Relaxed structures from a DFT study of a vacancy of Ga next to interstitial H in GaN (P63mc)

They can include metastable forms, forms that only their symmetry keeps from distorting, and reference structures, such as a clean host or a free molecule. Many lattices were held, and may come from another functional. Learned potentials proposed many of the starting structures, and made any amorphous part.

A supercell with the defect (77 Ga, 1 H and 78 N atoms, charge -2), relaxed in r2SCAN:
156
Lattice="11.1438 -2.7574 5.1846 -1.592 -8.2721 10.3692 6.3679 -5.5148 -10.3692" pbc="T T T"
N 7.963 -6.434 -8.415
Ga 6.36 -7.358 -7.771
N 6.373 -7.354 -5.824
N 12.733 -7.357 -5.825
N 9.555 -7.349 -5.821
N 4.798 -4.588 -5.811
Ga 6.307 -9.212 -5.198
Ga 4.731 -6.485 -5.196
Ga 7.947 -6.441 -5.185
Ga 11.145 -6.434 -5.18
N 6.368 -9.194 -3.231
N 9.553 -9.192 -3.228
N 12.728 -9.193 -3.248
N 15.928 -9.194 -3.248
N 4.775 -6.433 -3.229
N 7.957 -6.434 -3.229
N 11.142 -6.435 -3.228
N 3.185 -3.677 -3.233
N 6.37 -3.67 -3.227
Ga 4.73 -10.09 -2.635
Ga 7.947 -10.107 -2.601
Ga 11.151 -10.106 -2.59
Ga 6.353 -7.363 -2.604
Ga 9.547 -7.355 -2.593
Ga 12.736 -7.367 -2.578
Ga 15.92 -7.373 -2.573
Ga 4.775 -4.608 -2.603
Ga 7.956 -4.597 -2.592
Ga 14.33 -10.113 -2.539
N 14.312 -9.999 -0.682
N 6.373 -12.873 -0.639
N 4.792 -10.124 -0.628
N 7.963 -10.11 -0.64
N 11.138 -10.102 -0.639
N 6.364 -7.354 -0.639
N 3.18 -7.33 -0.627
N 9.543 -7.349 -0.638
N 12.712 -7.329 -0.631
N 4.779 -4.589 -0.641
N 7.958 -4.594 -0.637
N 11.136 -4.592 -0.636
N 3.19 -1.837 -0.638
H 13.541 -12.399 -0.319
Ga 4.777 -11.947 0.001
Ga 7.961 -11.948 -0.004
Ga 11.148 -11.925 0.015
Ga 6.362 -9.199 -0.006
Ga 9.555 -9.189 -0.002
Ga 12.774 -9.211 -0.008
Ga 14.332 -6.455 -0.009
Ga 4.767 -6.434 -0.004
Ga 7.949 -6.435 -0.004
Ga 11.137 -6.43 0.002
Ga 3.183 -3.679 -0.002
Ga 6.367 -3.672 -0.002
Ga 1.594 -0.92 0.002
N 3.181 -9.193 1.938
N 7.958 -6.433 1.949
N 9.55 -14.706 1.956
N 4.774 -11.955 1.959
N 11.134 -11.95 1.96
N 7.957 -11.95 1.952
N 6.369 -9.19 1.955
N 9.55 -9.191 1.953
N 12.726 -9.183 1.955
N 1.582 -6.43 1.96
N 4.775 -6.433 1.955
N 11.14 -6.429 1.955
N 3.181 -3.677 1.952
N 6.364 -3.677 1.951
N 9.55 -3.675 1.952
N 14.305 -11.961 2.085
Ga 6.365 -12.869 2.596
Ga 9.552 -12.864 2.595
Ga 12.762 -12.852 2.596
Ga 14.32 -10.159 2.552
Ga 4.768 -10.11 2.583
Ga 7.96 -10.11 2.589
Ga 11.153 -10.11 2.591
Ga 3.175 -7.358 2.583
Ga 6.366 -7.352 2.59
Ga 9.552 -7.351 2.589
Ga 12.736 -7.361 2.586
Ga 1.576 -4.59 2.608
Ga 4.77 -4.596 2.591
Ga 7.96 -4.593 2.588
Ga 11.144 -4.592 2.59
Ga 3.182 -1.84 2.595
Ga 6.37 -1.836 2.593
N 14.326 -15.624 4.546
N 6.373 -12.867 4.549
N 9.548 -12.867 4.55
N 1.601 -10.123 4.544
N 4.784 -10.103 4.543
N 7.96 -10.111 4.541
N 11.143 -10.111 4.546
N 3.185 -7.355 4.542
N 9.554 -7.353 4.536
N 6.373 -7.348 4.542
N 12.736 -7.347 4.542
N 4.782 -4.596 4.54
N 7.965 -4.593 4.535
N 11.148 -4.592 4.538
N 12.709 -12.884 4.578
N 1.615 -4.588 4.554
Ga 14.328 -11.948 5.135
Ga 12.732 -14.712 5.197
Ga 4.778 -11.948 5.185
Ga 7.959 -11.948 5.187
Ga 11.142 -11.949 5.197
Ga 3.184 -9.193 5.18
Ga 6.372 -9.185 5.181
Ga 9.554 -9.191 5.187
Ga 12.737 -9.188 5.187
Ga 1.581 -6.428 5.175
Ga 4.774 -6.434 5.18
Ga 7.969 -6.428 5.19
Ga 11.145 -6.432 5.185
Ga 3.186 -3.677 5.186
Ga 6.371 -3.681 5.187
Ga 9.555 -3.674 5.186
N 7.956 -11.949 7.14
N 11.139 -11.948 7.149
N 3.187 -9.19 7.138
N 6.369 -9.186 7.134
N 9.546 -9.199 7.121
N 1.595 -6.436 7.137
N 4.78 -6.434 7.133
N 7.968 -6.429 7.123
N 11.148 -6.427 7.12
N 12.736 -14.719 7.15
Ga 9.549 -12.868 7.781
Ga 12.738 -12.873 7.77
Ga 1.596 -10.115 7.775
Ga 4.781 -10.106 7.778
Ga 7.964 -10.103 7.778
Ga 11.13 -10.103 7.793
Ga -0.004 -7.351 7.77
Ga 9.551 -7.35 7.829
Ga 3.188 -7.347 7.775
Ga 6.393 -7.336 7.761
N 4.784 -10.102 9.733
N 7.961 -10.115 9.728
N 11.156 -10.145 9.739
N 6.325 -7.374 9.709
N 9.644 -7.426 9.686
N 3.192 -7.349 9.732
Ga 11.152 -11.963 10.368
Ga 7.961 -11.941 10.369
Ga 3.189 -9.187 10.372
Ga 6.389 -9.194 10.384
Ga 9.557 -9.153 10.361
N 11.15 -11.956 12.324
N 6.362 -9.197 12.328
N 9.556 -9.204 12.325
Ga 7.964 -10.099 12.96
